Relaxed structures: P63mc BeO(10-10) on Fm-3m KCl(100)

5 cells of BeO(10-10) on 3 of KCl(100), with [0001] along [011]; the film is strained by +1.1% and −1.5% in the plane and +0.3% along its normal. The learned potential PET-MAD placed the film on the substrate, for up to three pairs of terminations. DFT then relaxed up to 6 Å on each side of the interface, with the rest of the substrate held and the rest of the film rigid, and the same atoms of each slab alone.

The interface (70 Be, 18 Cl, 18 K and 70 O atoms), relaxed in r2SCAN+rVV10:
176
Lattice="4.4126 0 0 0 13.2377 0 0 0 46.08" pbc="T T F"
Cl 4.41 0.002 6.675
K 2.205 2.208 6.701
Cl 4.41 4.414 6.675
K 2.205 6.621 6.701
Cl 4.41 8.827 6.675
K 2.205 11.033 6.701
K 0.007 0.005 9.793
Cl 2.209 2.209 9.793
K 0.007 4.418 9.793
Cl 2.209 6.622 9.793
K 0.007 8.83 9.793
Cl 2.209 11.035 9.793
Cl 0 0 12.917
K 2.206 2.206 12.917
Cl 0 4.413 12.917
K 2.206 6.619 12.917
Cl 0 8.825 12.917
K 2.206 11.031 12.917
K 0 0 16.037
Cl 2.206 2.206 16.037
K 0 4.413 16.037
Cl 2.206 6.619 16.037
K 0 8.825 16.037
Cl 2.206 11.031 16.037
Cl 0.004 4.434 19.138
Cl 0.005 8.832 19.122
Cl 0.004 13.231 19.139
K 2.21 2.213 19.174
K 2.209 6.611 19.17
K 2.209 11.054 19.171
K 4.394 8.84 22.178
K 4.401 -0.001 22.271
Cl 2.226 2.22 22.264
K 4.4 4.443 22.267
Cl 2.233 6.615 22.369
Cl 2.232 11.066 22.367
O 0.28 0.91 24.729
O 0.281 3.562 24.729
O 0.268 6.199 24.72
O 0.286 8.855 24.729
O 0.268 11.511 24.72
Be 1.799 6.228 24.759
Be 1.799 11.481 24.762
Be 1.784 0.931 24.915
Be 1.783 3.542 24.919
Be 1.775 8.855 24.985
Be 4.128 2.236 25.388
O 2.456 4.886 25.388
Be 4.132 4.893 25.403
O 2.457 7.529 25.44
Be 4.128 7.514 25.39
O 2.458 10.181 25.442
Be 4.128 10.196 25.39
O 2.456 12.824 25.386
Be 4.132 12.817 25.404
O 2.461 2.236 25.469
O 0.253 2.236 27.025
O 0.25 4.883 27.02
Be 1.894 4.893 27.025
O 0.252 7.53 27.021
Be 1.897 7.519 27.044
O 0.252 10.179 27.021
Be 1.897 10.191 27.044
O 0.25 12.826 27.02
Be 1.894 12.817 27.024
Be 1.897 2.236 27.061
O 2.454 0.905 27.79
Be 4.123 0.912 27.787
O 2.454 3.567 27.791
Be 4.123 3.56 27.787
O 2.457 6.203 27.791
Be 4.125 6.208 27.786
O 2.453 8.855 27.791
Be 4.123 8.855 27.785
O 2.457 11.507 27.791
Be 4.125 11.502 27.786
O 0.248 0.911 29.343
Be 1.908 0.913 29.348
O 0.248 3.559 29.343
Be 1.908 3.561 29.348
O 0.248 6.206 29.343
Be 1.908 6.208 29.348
O 0.248 8.854 29.343
Be 1.908 8.856 29.348
O 0.248 11.501 29.343
Be 1.908 11.504 29.348
O 2.455 2.235 30.132
Be 4.114 2.237 30.127
O 2.455 4.883 30.132
Be 4.114 4.885 30.127
O 2.455 7.53 30.132
Be 4.114 7.532 30.127
O 2.455 10.178 30.132
Be 4.114 10.18 30.127
O 2.455 12.825 30.132
Be 4.114 12.827 30.127
O 0.248 2.235 31.677
Be 1.908 2.237 31.682
O 0.248 4.883 31.677
Be 1.908 4.885 31.682
O 0.248 7.53 31.677
Be 1.908 7.532 31.682
O 0.248 10.178 31.677
Be 1.908 10.18 31.682
O 0.248 12.825 31.677
Be 1.908 12.827 31.682
O 2.455 0.911 32.467
Be 4.114 0.913 32.462
O 2.455 3.559 32.467
Be 4.114 3.561 32.462
O 2.455 6.207 32.467
Be 4.114 6.208 32.462
O 2.455 8.854 32.467
Be 4.114 8.856 32.462
O 2.455 11.502 32.467
Be 4.114 11.503 32.462
O 0.248 0.911 34.012
Be 1.908 0.913 34.017
O 0.248 3.559 34.012
Be 1.908 3.561 34.017
O 0.248 6.206 34.012
Be 1.908 6.208 34.017
O 0.248 8.854 34.012
Be 1.908 8.856 34.017
O 0.248 11.501 34.012
Be 1.908 11.504 34.017
O 2.455 2.235 34.802
Be 4.114 2.237 34.796
O 2.455 4.883 34.802
Be 4.114 4.885 34.796
O 2.455 7.53 34.802
Be 4.114 7.532 34.796
O 2.455 10.178 34.802
Be 4.114 10.18 34.796
O 2.455 12.825 34.802
Be 4.114 12.827 34.796
O 0.253 2.236 36.347
O 0.253 4.884 36.347
O 0.253 7.532 36.347
O 0.253 10.179 36.347
O 0.253 12.827 36.347
Be 1.919 2.236 36.358
Be 1.919 4.883 36.358
Be 1.919 7.531 36.358
Be 1.919 10.178 36.358
Be 1.919 12.826 36.358
O 2.461 0.912 37.118
Be 4.099 0.913 37.082
O 2.461 3.559 37.118
Be 4.099 3.56 37.082
O 2.461 6.207 37.118
Be 4.099 6.208 37.082
O 2.461 8.854 37.118
Be 4.099 8.855 37.082
O 2.461 11.502 37.118
Be 4.099 11.503 37.082
O 0.253 0.912 38.707
O 0.253 3.559 38.707
O 0.253 6.207 38.707
O 0.253 8.854 38.707
O 0.253 11.502 38.707
Be 1.923 0.913 38.775
Be 1.923 3.561 38.775
Be 1.923 6.208 38.775
Be 1.923 8.856 38.775
Be 1.923 11.503 38.775
Be 3.968 2.236 39.188
Be 3.968 4.884 39.188
Be 3.968 7.531 39.188
Be 3.968 10.179 39.188
Be 3.968 12.826 39.188
O 2.485 2.237 39.418
O 2.485 4.884 39.418
O 2.485 7.532 39.418
O 2.485 10.18 39.418
O 2.485 12.827 39.418

The strained slab of P63mc BeO(10-10) alone (70 Be and 70 O atoms), relaxed in r2SCAN+rVV10:
140
Lattice="4.4126 0 0 0 13.2377 0 0 0 28" pbc="T T F"
O 0.277 0.912 6.645
O 0.277 3.56 6.646
O 0.277 6.208 6.645
O 0.277 8.855 6.645
O 0.277 11.503 6.645
Be 1.758 0.913 6.864
Be 1.758 3.56 6.864
Be 1.758 6.208 6.864
Be 1.758 8.855 6.864
Be 1.758 11.503 6.864
Be 4.125 2.236 7.28
Be 4.125 4.884 7.28
Be 4.125 7.531 7.28
Be 4.126 10.179 7.28
Be 4.125 12.826 7.28
O 2.454 2.236 7.352
O 2.454 4.884 7.352
O 2.454 7.532 7.352
O 2.454 10.179 7.352
O 2.454 12.826 7.352
O 0.254 2.236 8.948
O 0.254 4.883 8.948
O 0.253 7.531 8.948
O 0.253 10.179 8.948
O 0.253 12.826 8.948
Be 1.893 2.236 8.98
Be 1.893 4.884 8.98
Be 1.893 7.531 8.98
Be 1.893 10.179 8.98
Be 1.892 12.826 8.98
O 2.457 0.912 9.721
Be 4.128 0.912 9.708
O 2.456 3.56 9.721
Be 4.127 3.559 9.708
O 2.456 6.208 9.721
Be 4.127 6.207 9.708
O 2.456 8.855 9.721
Be 4.127 8.855 9.708
O 2.456 11.503 9.72
Be 4.127 11.502 9.708
O 0.248 0.911 11.271
Be 1.908 0.913 11.276
O 0.248 3.559 11.271
Be 1.908 3.561 11.276
O 0.248 6.206 11.271
Be 1.908 6.208 11.276
O 0.248 8.854 11.271
Be 1.908 8.856 11.276
O 0.248 11.501 11.271
Be 1.908 11.504 11.276
O 2.455 2.235 12.06
Be 4.114 2.237 12.055
O 2.455 4.883 12.06
Be 4.114 4.884 12.055
O 2.455 7.53 12.06
Be 4.114 7.532 12.055
O 2.455 10.178 12.06
Be 4.114 10.18 12.055
O 2.455 12.825 12.06
Be 4.114 12.827 12.055
O 0.248 2.235 13.605
Be 1.908 2.237 13.61
O 0.248 4.882 13.605
Be 1.908 4.885 13.61
O 0.248 7.53 13.605
Be 1.908 7.532 13.61
O 0.248 10.178 13.605
Be 1.908 10.18 13.61
O 0.248 12.825 13.605
Be 1.908 12.827 13.61
O 2.455 0.911 14.395
Be 4.114 0.913 14.39
O 2.455 3.559 14.395
Be 4.114 3.561 14.39
O 2.455 6.207 14.395
Be 4.114 6.208 14.39
O 2.455 8.854 14.395
Be 4.114 8.856 14.39
O 2.455 11.502 14.395
Be 4.114 11.503 14.39
O 0.248 0.911 15.94
Be 1.908 0.913 15.945
O 0.248 3.559 15.94
Be 1.908 3.561 15.945
O 0.248 6.206 15.94
Be 1.908 6.208 15.945
O 0.248 8.854 15.94
Be 1.908 8.856 15.945
O 0.248 11.501 15.94
Be 1.908 11.504 15.945
O 2.455 2.235 16.73
Be 4.114 2.237 16.724
O 2.455 4.883 16.73
Be 4.114 4.884 16.724
O 2.455 7.53 16.73
Be 4.114 7.532 16.724
O 2.455 10.178 16.73
Be 4.114 10.18 16.724
O 2.455 12.825 16.73
Be 4.114 12.827 16.724
O 0.253 2.236 18.275
Be 1.919 2.236 18.286
O 0.253 4.884 18.275
Be 1.919 4.883 18.286
O 0.253 7.531 18.275
Be 1.919 7.531 18.286
O 0.253 10.179 18.275
Be 1.919 10.178 18.286
O 0.253 12.826 18.275
Be 1.919 12.826 18.286
O 2.461 0.912 19.046
Be 4.099 0.913 19.01
O 2.461 3.559 19.046
Be 4.099 3.56 19.01
O 2.461 6.207 19.046
Be 4.099 6.208 19.01
O 2.461 8.854 19.046
Be 4.099 8.855 19.01
O 2.461 11.502 19.046
Be 4.099 11.503 19.01
O 0.253 0.912 20.635
O 0.253 3.559 20.635
O 0.253 6.207 20.635
O 0.253 8.854 20.635
O 0.253 11.502 20.635
Be 1.923 0.913 20.703
Be 1.923 3.561 20.703
Be 1.923 6.208 20.703
Be 1.923 8.856 20.703
Be 1.923 11.503 20.703
Be 3.968 2.236 21.116
Be 3.968 4.884 21.116
Be 3.968 7.531 21.116
Be 3.968 10.179 21.116
Be 3.968 12.826 21.116
O 2.485 2.237 21.346
O 2.485 4.884 21.346
O 2.485 7.532 21.346
O 2.485 10.179 21.346
O 2.485 12.827 21.346
